Relaxed structures: PtSi on Ga2AsP(110)

The contact is strained to fit the semiconductor's face, in one or more orientations, and the learned potential PET-MAD chose the terminations. DFT then relaxed each cell, with the semiconductor's middle held.

A periodic cell with two interfaces (As14Ga29P13Pt18Si15), relaxed in r2SCAN:
89
Lattice="3.9304 5.5612 0 -3.9304 5.5612 0 -0.8703 -3.5755 38.7746" pbc="T T T"
As 0 4.171 0
Ga -1.965 8.293 0
Ga 1.965 8.293 0
As 0 9.732 0
Ga 0 0.049 1.965
Ga 0 5.61 1.965
P -1.965 6.951 1.965
P 1.965 6.951 1.965
Ga -1.965 2.732 3.931
Ga 1.965 2.732 3.931
As 0 4.171 3.931
As 0 9.732 3.931
Ga -0.004 0.043 5.899
Ga 0.001 5.61 5.891
P -1.968 6.949 5.874
P 1.964 6.962 5.926
Ga 1.962 2.74 7.818
As -0.007 4.171 7.843
Ga -1.966 2.712 7.943
As 0.002 9.729 7.86
Ga -0.004 0.042 9.821
Ga -0.009 5.636 9.779
P -1.977 6.964 9.762
P 1.966 6.949 9.944
Ga 1.958 2.873 11.611
As -0.075 4.143 11.708
As -3.847 4.112 11.76
Ga -1.942 2.539 12.161
Ga 0.04 5.818 13.432
Ga -0.113 0.169 13.526
P -1.996 7.061 13.531
Pt -2.009 1.491 14.479
Pt -0.511 3.848 15.032
Si -2.077 5.567 15.516
Pt 1.924 2.456 15.774
Si 1.068 5.248 15.939
Si 0.352 8.112 15.899
Pt -0.48 -0.546 16.055
Si -0.367 1.868 16.377
Pt -2.167 3.927 17.352
Pt -0.593 6.311 17.578
Si 1.628 2.6 18.18
Pt 1.75 5.03 18.436
Si 0.165 -0.556 18.694
Pt -0.689 1.978 18.825
Si -3.065 2.161 18.758
Si -0.514 4.44 19.151
Pt -2.28 6.403 19.933
Pt -0.754 8.82 20.216
Si 1.477 5.148 20.929
Pt -2.314 2.024 21.225
Si 0.024 1.841 21.373
Si -3.194 4.615 21.501
Pt -0.829 4.557 21.605
Si -0.676 6.985 21.888
Pt 1.529 3.261 22.497
Pt -0.878 0.112 22.906
Si -2.604 2.088 23.71
Pt -2.443 4.495 24.033
Si 0.67 1.516 24.075
Si -0.017 4.341 24.065
Pt -0.935 6.926 24.338
Ga -0.882 -1.717 24.732
Pt 1.463 5.716 25.357
Pt -0.911 2.574 25.46
Ga -2.532 4.631 26.708
As -0.738 6.389 26.811
Ga 0.505 4.037 26.899
As -0.631 0.701 27.002
P -2.764 3.47 28.896
Ga -0.779 7.699 28.893
P 1.071 3.305 29.045
Ga -0.92 1.973 29.082
As -0.847 6.202 30.846
Ga -2.803 4.735 30.891
As -0.878 0.55 31.001
Ga 1.078 4.718 30.951
Ga -0.875 2.038 32.91
P -2.823 3.395 32.867
P 1.092 3.367 32.891
Ga -0.856 7.593 32.86
As -0.87 0.596 34.844
Ga -2.836 4.717 34.844
Ga 1.095 4.717 34.844
As -0.87 6.157 34.844
Ga -0.87 2.035 36.809
P -2.836 3.376 36.809
P 1.095 3.376 36.809
Ga -0.87 7.596 36.809

A periodic cell with two interfaces (As21Ga43P22Pt35Si32), relaxed in r2SCAN:
153
Lattice="0 5.5612 0 -11.7912 0 0 -1.8562 -2.6882 44.0744" pbc="T T T"
Ga -9.826 2.732 0
Ga -5.896 2.732 0
Ga -1.965 2.732 0
As -7.861 4.171 0
As -3.93 4.171 0
As 0 4.171 0
Ga -11.791 0.049 1.965
Ga -7.861 0.049 1.965
Ga -3.93 0.049 1.965
P -9.826 1.39 1.965
P -5.896 1.39 1.965
P -1.965 1.39 1.965
Ga -9.826 2.732 3.931
Ga -5.896 2.732 3.931
Ga -1.965 2.732 3.931
As -11.791 4.171 3.931
As -7.861 4.171 3.931
As -3.93 4.171 3.931
Ga -11.793 0.048 5.899
Ga -7.87 0.042 5.906
Ga -3.932 0.046 5.896
P -9.83 1.393 5.909
P -5.902 1.386 5.89
P -1.967 1.392 5.902
Ga -5.911 2.73 7.849
Ga -9.833 2.732 7.883
Ga -1.966 2.736 7.87
As -11.792 4.177 7.874
As -7.874 4.171 7.883
As -3.94 4.169 7.861
Ga -11.776 0.046 9.848
Ga -3.944 0.07 9.813
P -5.93 1.386 9.801
P -1.96 1.382 9.836
Ga -7.89 0.041 9.859
P -9.826 1.407 9.874
Ga -5.974 2.763 11.724
As -3.971 4.115 11.715
Ga -1.978 2.76 11.775
As -11.765 4.121 11.804
Ga -9.772 2.719 11.885
As -7.879 4.261 11.895
Ga -4.094 0.039 13.573
P -2.026 1.291 13.642
Ga -11.808 0.061 13.687
P -5.852 1.578 13.713
P -9.794 1.395 13.946
Ga -7.687 0.063 13.977
P -12.397 4.166 15.636
Si -2.738 1.588 15.766
Pt -10.754 2.473 15.849
Pt -4.959 2.556 15.814
Si -6.579 4.424 15.835
Pt -10.262 -0.282 15.899
Pt -4.282 -0.27 16.086
Pt -1.827 -0.21 17.452
Si -5.687 0.948 17.536
Pt -1.319 2.566 17.504
Si -3.591 3.53 17.55
Si -9.472 3.624 17.473
Si -11.395 0.817 17.596
Pt -7.257 2.744 17.623
Pt -7.875 -0.08 17.706
Pt -4.221 -0.158 19.241
Si -2.579 1.611 19.34
Pt -10.809 2.659 19.31
Si -6.528 -1.166 19.372
Si -12.422 -1.116 19.353
Si -8.501 1.673 19.379
Pt -4.889 2.624 19.445
Pt -10.137 -0.124 19.454
Si -5.517 0.799 21.144
Pt -7.823 -0.188 21.189
Pt -1.97 -0.166 21.159
Si -11.456 0.837 21.206
Pt -7.183 2.591 21.223
Pt -1.285 2.613 21.161
Si -9.483 3.604 21.16
Si -3.572 3.629 21.178
Si -12.437 -1.121 22.981
Si -6.518 -1.121 23.011
Pt -10.119 -0.129 23.021
Pt -4.218 -0.134 23.007
Si -8.503 1.64 23.003
Si -2.595 1.648 22.98
Pt -4.885 2.646 22.968
Pt -10.803 2.656 22.96
Pt -7.833 -0.172 24.84
Pt -1.968 -0.162 24.817
Si -11.436 0.82 24.826
Si -5.516 0.819 24.848
Pt -7.158 2.601 24.773
Pt -1.274 2.615 24.778
Si -9.459 3.615 24.763
Si -3.562 3.622 24.777
Pt -10.788 2.639 26.517
Pt -4.84 2.656 26.544
Si -6.527 -1.187 26.618
Si -12.415 -1.123 26.616
Pt -10.126 -0.15 26.646
Si -2.558 1.614 26.629
Si -8.502 1.678 26.623
Pt -4.262 -0.116 26.749
Pt -7.845 -0.101 28.288
Pt -1.228 2.621 28.399
Pt -7.254 2.745 28.375
Si -9.5 3.62 28.421
Si -3.498 3.605 28.442
Pt -1.835 -0.143 28.46
Si -11.338 0.814 28.481
Si -5.678 0.94 28.501
Pt -4.234 -0.223 29.963
Pt -10.622 2.397 30.035
Si -2.652 1.632 30.147
Pt -4.885 2.593 30.097
Ga -11.994 -1.132 30.222
Si -6.533 -1.121 30.189
Ga -7.576 0.004 32.142
As -9.632 1.43 32.092
As -5.767 1.658 32.314
Ga -11.624 0.021 32.379
As -1.83 1.446 32.359
Ga -3.916 0.125 32.512
Ga -9.654 2.883 34.117
P -7.752 -1.233 34.209
P -11.619 -1.324 34.293
P -3.82 -1.315 34.333
Ga -5.815 2.987 34.307
Ga -1.827 2.986 34.263
Ga -11.636 0.047 36.231
Ga -7.765 0.051 36.205
As -9.697 1.514 36.167
As -5.796 1.485 36.222
As -1.824 1.481 36.193
Ga -3.81 0.077 36.251
P -11.667 -1.296 38.189
P -7.75 -1.291 38.174
P -3.813 -1.301 38.188
Ga -9.706 2.919 38.165
Ga -5.788 2.925 38.182
Ga -1.841 2.92 38.17
Ga -11.682 0.043 40.144
Ga -7.752 0.043 40.144
Ga -3.821 0.043 40.144
As -9.717 1.483 40.144
As -5.787 1.483 40.144
As -1.856 1.483 40.144
P -11.682 -1.298 42.109
P -7.752 -1.298 42.109
P -3.821 -1.298 42.109
Ga -9.717 2.922 42.109
Ga -5.787 2.922 42.109
Ga -1.856 2.922 42.109

A periodic cell with two interfaces (As28Ga56P28Pt48Si41), relaxed in r2SCAN:
201
Lattice="7.8608 0 0 0 11.1223 0 0.9557 -2.6784 43.1386" pbc="T T T"
Ga 1.965 2.732 0
Ga 5.896 2.732 0
As 0 4.171 0
As 3.93 4.171 0
Ga 1.965 8.293 0
Ga 5.896 8.293 0
As 0 9.732 0
As 3.93 9.732 0
Ga 3.93 0.049 1.965
Ga 7.861 0.049 1.965
P 1.965 1.39 1.965
P 5.896 1.39 1.965
Ga 3.93 5.61 1.965
Ga 7.861 5.61 1.965
P 1.965 6.951 1.965
P 5.896 6.951 1.965
Ga 1.965 2.732 3.931
Ga 5.896 2.732 3.931
As 3.93 4.171 3.931
As 7.861 4.171 3.931
Ga 1.965 8.293 3.931
Ga 5.896 8.293 3.931
As 3.93 9.732 3.931
As 7.861 9.732 3.931
Ga 3.912 0.033 5.908
Ga 7.857 0.037 5.903
P 1.956 1.388 5.904
P 5.888 1.364 5.873
Ga 3.949 5.639 5.868
Ga 7.846 5.621 5.885
P 1.955 6.944 5.906
P 5.902 6.991 5.93
Ga 5.916 2.69 7.827
Ga 1.983 2.802 7.819
As 3.971 4.162 7.78
As 7.848 4.173 7.839
Ga 1.894 8.257 7.896
Ga 5.888 8.346 7.926
As 3.859 9.676 7.872
As 7.861 9.765 7.909
Ga 3.879 0.059 9.746
P 5.896 1.237 9.714
Ga 3.869 5.636 9.675
P 2.023 1.565 9.826
Ga 7.875 5.607 9.804
Ga 8.032 0.115 9.859
P 5.869 6.907 9.85
P 1.947 6.962 9.898
Ga 5.366 2.585 11.532
As 7.428 3.913 11.572
As 3.706 4.336 11.673
As 1.1 10.104 11.854
As 3.508 -0.533 12.124
Ga 2.031 2.63 12.063
Ga 5.679 7.249 12.185
Ga 1.815 7.733 12.252
Si 6.724 5.109 13.5
Pt 4.112 1.442 13.585
Pt 4.052 8.634 13.558
Si 6.452 1.442 13.743
Pt 4.376 5.559 13.689
Pt 7.927 -0.355 13.932
Pt 0.311 3.089 13.866
Pt 7.911 7.101 13.861
Si 6.444 9 13.851
Si 3.37 3.386 14.987
Si 3.371 -0.411 15.268
Pt 5.715 3.479 15.335
Pt 1.884 5.143 15.297
Pt 1.948 1.441 15.374
Si 3.302 7.044 15.395
Pt 1.846 8.91 15.375
Pt 5.702 -0.274 15.513
Pt 5.693 7.223 15.545
Si 8.069 3.486 16.214
Si 8.11 -0.229 16.311
Si 8.052 7.203 16.251
Si 5.987 1.62 16.99
Si 5.973 5.255 16.983
Si 6.009 8.997 17.088
Si 2.822 5.141 17.537
Si 2.876 1.473 17.574
Si 2.827 8.896 17.606
Pt 0.481 1.729 17.813
Pt 0.458 5.411 17.817
Pt 4.362 -0.445 17.948
Pt 4.389 3.291 17.884
Pt 4.311 6.973 17.918
Pt 0.47 9.116 17.909
Pt 6.014 1.422 19.434
Pt 2.044 3.578 19.439
Pt 5.998 5.134 19.435
Pt 2.035 -0.123 19.465
Pt 2.028 7.28 19.485
Pt 5.978 8.822 19.501
Si 7.548 3.336 19.622
Si 7.538 -0.383 19.656
Si 7.541 7.035 19.659
Si 4.352 -0.249 20.337
Si 4.355 3.478 20.298
Si 4.338 7.167 20.345
Si 2.32 1.645 21.036
Si 2.313 5.351 21.041
Si 2.307 9.046 21.091
Si 6.991 1.497 21.758
Si 6.982 5.209 21.773
Si 6.981 8.897 21.819
Pt 4.621 1.691 21.899
Pt 0.688 3.294 21.939
Pt 4.627 5.395 21.941
Pt 0.679 -0.407 21.956
Pt 0.658 6.994 21.992
Pt 4.612 9.116 21.962
Pt 6.261 -0.147 23.533
Pt 2.36 1.456 23.479
Pt 6.265 3.527 23.492
Pt 2.313 5.141 23.47
Pt 2.303 8.857 23.518
Pt 6.196 7.283 23.611
Si 3.878 3.378 23.665
Si 3.865 -0.401 23.766
Si 3.815 7.047 23.833
Si 0.703 -0.31 24.404
Si 0.67 3.427 24.415
Si 0.668 7.212 24.464
Si 6.523 1.624 25.177
Si 6.444 5.312 25.26
Si 6.488 8.955 25.353
Si 3.413 1.514 25.821
Pt 4.889 -0.428 25.92
Pt 1.009 1.581 25.893
Pt 4.871 3.432 25.856
Si 3.252 5.19 25.922
Pt 0.882 5.319 25.905
Pt 4.759 6.993 26.042
Pt 0.99 9.123 26.04
Si 3.328 8.965 26.431
Pt 6.674 1.724 27.548
Pt 2.695 -0.01 27.626
Pt 2.646 3.24 27.588
Pt 2.462 6.94 27.717
Pt 6.564 8.405 27.67
Si 8.2 -0.079 27.849
Si 7.875 6.443 27.834
Pt 5.141 3.951 28.573
Ga 4.439 1.557 28.734
Ga 0.655 2.83 29.002
P 3.187 5.055 29.023
Ga 4.595 8.08 29.11
P 7.146 4.764 29.293
P 7.299 -1.32 29.455
P 3.085 -1.258 29.581
Ga 1.322 8.337 29.558
As 4.879 1.468 31.243
As 0.948 1.563 31.201
As 4.889 7.065 31.34
Ga 6.871 0.064 31.369
Ga 2.956 5.582 31.382
Ga 6.879 5.686 31.437
Ga 2.915 0.089 31.485
As 1.022 7.03 31.543
Ga 0.945 2.911 33.237
Ga 4.902 2.925 33.231
P 6.859 -1.273 33.333
P 2.927 4.221 33.296
P 6.855 4.264 33.317
Ga 4.876 8.532 33.288
P 2.91 -1.262 33.406
Ga 0.965 8.529 33.416
As 0.954 1.502 35.25
As 4.899 1.505 35.241
As 4.887 7.057 35.247
Ga 2.929 0.084 35.331
Ga 6.854 0.063 35.291
Ga 2.931 5.601 35.258
Ga 6.843 5.605 35.283
As 0.956 7.03 35.319
P 6.852 -1.291 37.248
Ga 0.955 2.931 37.227
Ga 4.889 2.927 37.227
P 2.925 4.27 37.239
Ga 4.887 8.483 37.23
P 2.925 -1.29 37.264
P 6.849 4.27 37.251
Ga 0.958 8.493 37.255
Ga 2.921 0.053 39.208
Ga 6.851 0.053 39.208
As 0.956 1.493 39.208
As 4.886 1.493 39.208
Ga 2.921 5.614 39.208
Ga 6.851 5.614 39.208
As 0.956 7.054 39.208
As 4.886 7.054 39.208
P 2.921 -1.288 41.173
P 6.851 -1.288 41.173
Ga 0.956 2.932 41.173
Ga 4.886 2.932 41.173
P 2.921 4.273 41.173
P 6.851 4.273 41.173
Ga 0.956 8.493 41.173
Ga 4.886 8.493 41.173
